Relaxed structures from a DFT study of gaseous Ta(NtBu)(NEtMe)3; name: (tert-butylimido)tris(ethylmethylamido)tantalum (TBTEMT)

They can include metastable forms and fragments. An ion may have rearranged or come apart. Learned potentials proposed many of the starting structures.

The neutral form of Ta(NtBu)(NEtMe)3 (13 C, 33 H, 4 N and 1 Ta atoms, singlet), relaxed in ωB97X-D3(BJ):
51
pbc="F F F"
Ta -0.448 0.14 0.28
C 2.466 -2.438 1.466
C 2.481 -1.056 0.794
C 3.153 -0.032 1.724
C 3.245 -1.134 -0.537
N 1.125 -0.647 0.537
H 3.489 -2.797 1.663
H 1.954 -3.168 0.821
H 1.925 -2.389 2.425
H 4.192 -0.321 1.954
H 2.593 0.046 2.668
H 3.165 0.963 1.252
H 4.286 -1.462 -0.379
H 2.754 -1.846 -1.218
H 3.264 -0.149 -1.027
C 1.25 2.716 -0.775
C 0.479 3.086 0.486
N -0.506 2.081 0.855
C -1.349 2.533 1.95
H 1.776 1.756 -0.649
H 0.573 2.62 -1.638
H 2.003 3.483 -1.01
H -0.035 4.055 0.326
H 1.189 3.25 1.323
H -1.918 3.441 1.671
H -2.071 1.756 2.24
H -0.753 2.782 2.85
C -3.831 -1.592 0.06
C -3.166 -0.556 0.967
N -1.789 -0.872 1.335
C -1.643 -1.997 2.236
H -3.921 -2.568 0.56
H -4.844 -1.268 -0.227
H -3.232 -1.729 -0.854
H -3.176 0.423 0.448
H -3.77 -0.402 1.883
H -1.997 -2.945 1.791
H -0.584 -2.125 2.495
H -2.213 -1.832 3.171
C 0.815 -0.112 -3.529
C -0.185 -0.862 -2.648
N -0.859 -0.015 -1.672
C -1.909 0.814 -2.24
H 1.284 -0.794 -4.256
H 0.332 0.699 -4.097
H 1.609 0.33 -2.909
H -0.942 -1.361 -3.285
H 0.343 -1.659 -2.104
H -2.349 1.467 -1.469
H -1.531 1.483 -3.036
H -2.725 0.204 -2.674

The cation of Ta(NtBu)(NEtMe)3 (13 C, 33 H, 4 N and 1 Ta atoms, charge +1, doublet), relaxed in ωB97X-D3(BJ):
51
pbc="F F F"
Ta 0.28 0.232 -0.146
C -3.555 0.289 0.809
C -2.673 -0.913 0.433
C -2.616 -1.917 1.593
C -3.201 -1.588 -0.84
N -1.344 -0.406 0.19
H -4.586 -0.042 1.006
H -3.58 1.022 -0.012
H -3.173 0.781 1.717
H -1.959 -2.763 1.338
H -2.229 -1.434 2.504
H -3.619 -2.314 1.812
H -3.277 -0.863 -1.665
H -2.53 -2.404 -1.151
H -4.201 -2.012 -0.664
C 2.334 -1.704 -2.902
C 2.049 -0.241 -2.573
N 0.693 -0.001 -2.062
C -0.341 -0.16 -3.084
H 3.382 -1.828 -3.215
H 2.158 -2.341 -2.021
H 1.7 -2.073 -3.722
H 2.206 0.39 -3.466
H 2.778 0.111 -1.826
H -1.328 0.09 -2.674
H -0.39 -1.194 -3.462
H -0.139 0.509 -3.94
C 0.039 2.057 2.663
C -0.456 2.889 1.494
N -0.308 2.241 0.204
C -0.807 3.018 -0.913
H -0.154 2.592 3.604
H 1.121 1.871 2.599
H -0.483 1.088 2.71
H 0.065 3.864 1.443
H -1.53 3.13 1.609
H -0.72 2.456 -1.851
H -0.231 3.956 -1
H -1.863 3.287 -0.739
C 3.967 -0.86 0.592
C 2.839 0.092 0.972
N 1.527 -0.538 1.142
C 1.409 -1.463 2.256
H 4.172 -1.57 1.407
H 4.896 -0.302 0.399
H 3.712 -1.44 -0.308
H 2.746 0.881 0.186
H 3.101 0.647 1.892
H 0.37 -1.806 2.338
H 2.054 -2.346 2.123
H 1.694 -0.969 3.203

The anion of Ta(NtBu)(NEtMe)3 (13 C, 33 H, 4 N and 1 Ta atoms, charge -1, doublet), relaxed in ωB97X-D3(BJ):
51
pbc="F F F"
Ta -0.055 0.133 -0.061
C 2.566 -1.646 2.145
C 2.849 -0.492 1.162
C 3.264 0.76 1.962
C 4.005 -0.9 0.228
N 1.685 -0.203 0.389
H 3.45 -1.902 2.758
H 2.252 -2.542 1.584
H 1.738 -1.365 2.817
H 4.173 0.588 2.568
H 2.441 1.06 2.631
H 3.45 1.595 1.268
H 4.933 -1.123 0.786
H 3.718 -1.793 -0.351
H 4.209 -0.085 -0.486
C 0.259 3.269 -1.19
C -0.028 3.233 0.308
N -0.591 1.98 0.764
C -0.949 2.095 2.162
H 1.007 2.509 -1.466
H -0.655 3.058 -1.768
H 0.641 4.262 -1.488
H -0.725 4.068 0.552
H 0.917 3.469 0.855
H -1.739 2.863 2.333
H -1.32 1.135 2.547
H -0.082 2.394 2.796
C -2.349 -3.109 0.31
C -1.714 -2.108 1.286
N -1.733 -0.73 0.841
C -3.045 -0.132 0.948
H -1.804 -3.089 -0.647
H -2.314 -4.139 0.711
H -3.405 -2.866 0.105
H -2.221 -2.204 2.276
H -0.664 -2.405 1.447
H -3.459 -0.197 1.981
H -2.988 0.935 0.682
H -3.801 -0.599 0.279
C -2.409 -0.95 -3.185
C -1.547 0.186 -2.623
N -0.285 -0.242 -2.056
C 0.715 -0.602 -3.03
H -3.351 -0.561 -3.612
H -1.881 -1.5 -3.981
H -2.657 -1.662 -2.383
H -1.378 0.948 -3.418
H -2.131 0.703 -1.838
H 1.658 -0.832 -2.514
H 0.436 -1.49 -3.636
H 0.912 0.227 -3.748
